Relaxed structures from a DFT study of the aqueous equilibrium [Ir(H2O)6]³⁺ ⇌ [Ir(OH)(H2O)5]²⁺ + H⁺

They can include metastable forms and fragments. Learned potentials proposed many of the starting structures.

A dissolved species (12 H, 1 Ir and 6 O atoms, charge +3, singlet), relaxed in B3LYP-D4 in a continuum of water:
19
pbc="F F F"
Ir 0 0 -0.001
O -1.038 -0.162 -1.772
O -1.772 0.377 0.979
O 0.997 0.226 1.788
O -0.238 -2 0.426
O 0.313 1.995 -0.408
O 1.736 -0.434 -1.02
H -1.853 -0.693 -1.696
H -1.648 0.733 1.879
H 2.306 -1.082 -0.565
H 1.811 0.759 1.716
H -0.089 -2.587 -0.339
H -0.242 2.336 -1.135
H -0.516 -0.57 -2.488
H -1.128 -2.219 0.763
H -2.351 1.011 0.515
H 1.265 -0.623 2.189
H 0.154 2.584 0.354
H 2.294 0.35 -1.183

A dissolved species (12 H, 1 Ir and 6 O atoms, charge +3, singlet), relaxed in B3LYP-D4 in a continuum of water:
19
pbc="F F F"
Ir 0.001 0.002 0.002
O 0.461 -1.993 0.235
O -1.607 -0.554 -1.161
O -0.531 1.98 -0.215
O 1.625 0.61 1.114
O 1.159 0.028 -1.701
O -1.107 -0.056 1.738
H 1.22 -2.28 -0.309
H -1.649 -0.863 1.83
H -0.825 2.211 -1.117
H -1.81 -1.507 -1.101
H 1.747 0.805 -1.763
H 2.46 0.17 0.865
H -2.434 -0.087 -0.94
H 0.677 -2.241 1.153
H 1.515 0.459 2.072
H 0.632 0.021 -2.522
H -1.725 0.695 1.822
H 0.192 2.6 0

A dissolved species (12 H, 1 Ir and 6 O atoms, charge +3, singlet), relaxed in B3LYP-D4 in a continuum of water:
19
pbc="F F F"
Ir -0.081 -0.004 -0.005
O 0.077 -1.323 1.568
O 0.262 -1.504 -1.373
O 1.927 0.444 0.091
O -0.343 1.311 -1.568
O -0.429 1.497 1.362
O -2.089 -0.45 -0.109
H 0.34 -0.899 2.407
H 0.714 -2.047 1.417
H 1.163 -1.877 -1.331
H -0.35 -2.259 -1.285
H 2.364 0.488 -0.78
H 2.441 -0.193 0.623
H 0.168 2.137 -1.474
H -0.097 0.937 -2.435
H -1.245 2.006 1.192
H 0.294 2.151 1.408
H -2.481 -0.694 0.751
H -2.634 0.279 -0.46

A dissolved species (12 H, 1 Ir and 6 O atoms, charge +3, singlet), relaxed in B3LYP-D4 in a continuum of water:
19
pbc="F F F"
Ir -0.073 -0.045 0.1
O 0.091 0.634 2.037
O 1.983 -0.051 -0.005
O -0.162 1.876 -0.638
O -0.236 -0.823 -1.8
O -2.122 -0.002 0.313
O -0.1 -1.968 0.839
H -0.669 1.171 2.332
H 0.887 1.177 2.195
H 2.346 0.575 -0.66
H 2.366 -0.922 -0.219
H 0.231 2.543 -0.043
H 0.284 1.984 -1.499
H 0.582 -0.739 -2.325
H -0.944 -0.414 -2.334
H -2.545 -0.873 0.187
H -2.566 0.608 -0.305
H 0.456 -2.092 1.631
H 0.192 -2.639 0.193

A dissolved species with 12 outer waters (36 H, 1 Ir and 18 O atoms, charge +3, singlet), relaxed in B3LYP-D4 in a continuum of water:
55
pbc="F F F"
Ir -0.419 0.184 0.236
O 0.063 0.459 2.231
O 1.566 -0.278 -0.022
O -0.208 2.185 -0.188
O -0.908 -0.14 -1.746
O -2.412 0.642 0.606
O -0.742 -1.828 0.595
H -0.666 0.952 2.694
H 0.885 1.051 2.331
H 2.203 0.493 -0.024
H 1.785 -0.845 -0.815
H -0.118 2.795 0.597
H 0.505 2.407 -0.851
H -0.174 0.079 -2.393
H -1.685 0.419 -1.997
H -2.935 -0.19 0.831
H -2.828 1.028 -0.209
H -0.24 -2.132 1.41
H -0.463 -2.419 -0.168
O 1.663 2.64 -2.026
H 1.542 1.874 -2.641
H 1.634 3.444 -2.567
O 3.228 1.797 -0.006
H 2.848 2.256 -0.794
H 4.163 1.633 -0.2
O 0.8 -5.713 -0.172
H 0.078 -6.198 0.258
H 1.215 -6.364 -0.76
O -3.115 1.447 -1.864
H -3.016 2.382 -2.108
H -3.949 1.158 -2.269
O 2.075 -1.841 -2.106
H 2.923 -2.309 -2.12
H 1.372 -2.522 -1.943
O -0.137 3.758 1.972
H -0.874 3.335 2.469
H -0.372 4.693 1.871
O -3.447 -1.677 1.244
H -4.078 -2.063 0.616
H -2.576 -2.065 1.012
O 0.496 -2.245 2.884
H 1.425 -2.518 2.819
H 0.52 -1.269 2.96
O -1.982 2.007 3.01
H -2.566 1.939 3.781
H -2.489 1.675 2.241
O 1.129 0.337 -3.373
H 1.623 -0.475 -3.103
H 0.975 0.265 -4.328
O 0.015 -3.427 -1.372
H -0.674 -3.613 -2.028
H 0.27 -4.305 -0.981
O 2.05 2.12 2.481
H 2.555 2.079 1.638
H 1.468 2.903 2.385

A dissolved species with 12 outer waters (36 H, 1 Ir and 18 O atoms, charge +3, singlet), relaxed in B3LYP-D4 in a continuum of water:
55
pbc="F F F"
Ir 0.04 0.254 0.68
O 0.148 0.841 2.665
O 2.114 0.287 0.512
O -0.093 2.229 0.027
O -0.087 -0.384 -1.264
O -1.996 0.187 0.942
O 0.117 -1.696 1.308
H -0.116 1.791 2.758
H 1.079 0.767 3.013
H 2.398 1.094 0.007
H 2.432 -0.496 -0.034
H -0.247 2.835 0.802
H 0.764 2.504 -0.403
H 0.6 -0.024 -1.885
H -0.975 -0.348 -1.722
H -2.35 -0.758 0.94
H -2.543 0.672 0.261
H 0.765 -1.874 2.058
H 0.331 -2.339 0.574
O 2.713 0.392 3.223
H 2.909 0.449 2.265
H 3.352 0.96 3.681
O 1.731 -2.166 3.333
H 2.235 -1.327 3.432
H 2.396 -2.847 3.148
O -0.572 3.443 2.36
H -0.005 4.158 2.691
H -1.483 3.724 2.542
O -2.42 -0.532 -2.497
H -2.433 -0.268 -3.429
H -2.998 0.11 -2.013
O 0.598 -3.357 -0.723
H 0.743 -4.285 -0.484
H -0.299 -3.318 -1.141
O -3.553 1.321 -0.907
H -4.476 1.505 -0.678
H -3.15 2.175 -1.219
O -3.007 -2.245 0.862
H -2.659 -2.652 0.032
H -2.652 -2.793 1.58
O -1.991 -3.081 -1.564
H -2.451 -3.781 -2.051
H -2.205 -2.237 -2.027
O 2 0.326 -2.793
H 1.986 0.188 -3.752
H 2.488 -0.436 -2.406
O 2.786 -1.701 -1.091
H 2.052 -2.359 -1.04
H 3.608 -2.196 -0.956
O -2.067 3.434 -1.635
H -1.825 3.428 -2.574
H -1.3 3.039 -1.171
O 2.304 2.416 -1.101
H 2.954 3.123 -1.227
H 2.31 1.85 -1.909

A dissolved species with 12 outer waters (36 H, 1 Ir and 18 O atoms, charge +3, singlet), relaxed in B3LYP-D4 in a continuum of water:
55
pbc="F F F"
Ir -0.562 -0.133 0.571
O -0.236 0.322 2.551
O 1.448 -0.586 0.44
O -0.379 1.82 -0.046
O -0.919 -0.65 -1.408
O -2.562 0.321 0.816
O -0.837 -2.098 1.188
H -0.953 0.915 2.928
H 0.608 0.843 2.669
H 2.082 0.185 0.38
H 1.687 -1.237 -0.281
H -0.297 2.491 0.691
H 0.366 1.99 -0.691
H -0.166 -0.418 -2.041
H -1.742 -0.21 -1.74
H -3.037 -0.405 1.32
H -3.015 0.431 -0.057
H -0.079 -2.357 1.795
H -0.782 -2.716 0.406
O 0.781 -0.509 -5.64
H -0.04 -0.091 -5.945
H 0.701 -1.434 -5.92
O 1.34 -2.475 2.624
H 1.808 -3.314 2.487
H 1.788 -1.833 2.04
O 1.988 -2.368 -1.448
H 2.767 -2.935 -1.345
H 1.2 -2.956 -1.398
O -3.409 -1.728 2.232
H -2.572 -2.174 1.986
H -4.116 -2.287 1.873
O 1.146 -0.215 -2.951
H 1.65 -0.988 -2.618
H 1.013 -0.348 -3.923
O -0.154 3.547 1.972
H 0.014 4.481 1.778
H 0.678 3.181 2.357
O 1.891 1.939 2.746
H 2.458 1.834 1.946
H 2.485 1.954 3.512
O 3.096 1.489 0.34
H 4.033 1.306 0.173
H 2.729 1.895 -0.484
O -3.304 0.549 -1.781
H -3.364 1.442 -2.158
H -4.045 0.052 -2.164
O -0.558 -3.386 -1.131
H -1.055 -4.155 -1.452
H -0.935 -2.599 -1.575
O 1.602 2.164 -1.785
H 1.516 1.341 -2.334
H 1.586 2.916 -2.395
O -1.975 2.104 3.452
H -1.457 2.827 3.031
H -1.91 2.265 4.406
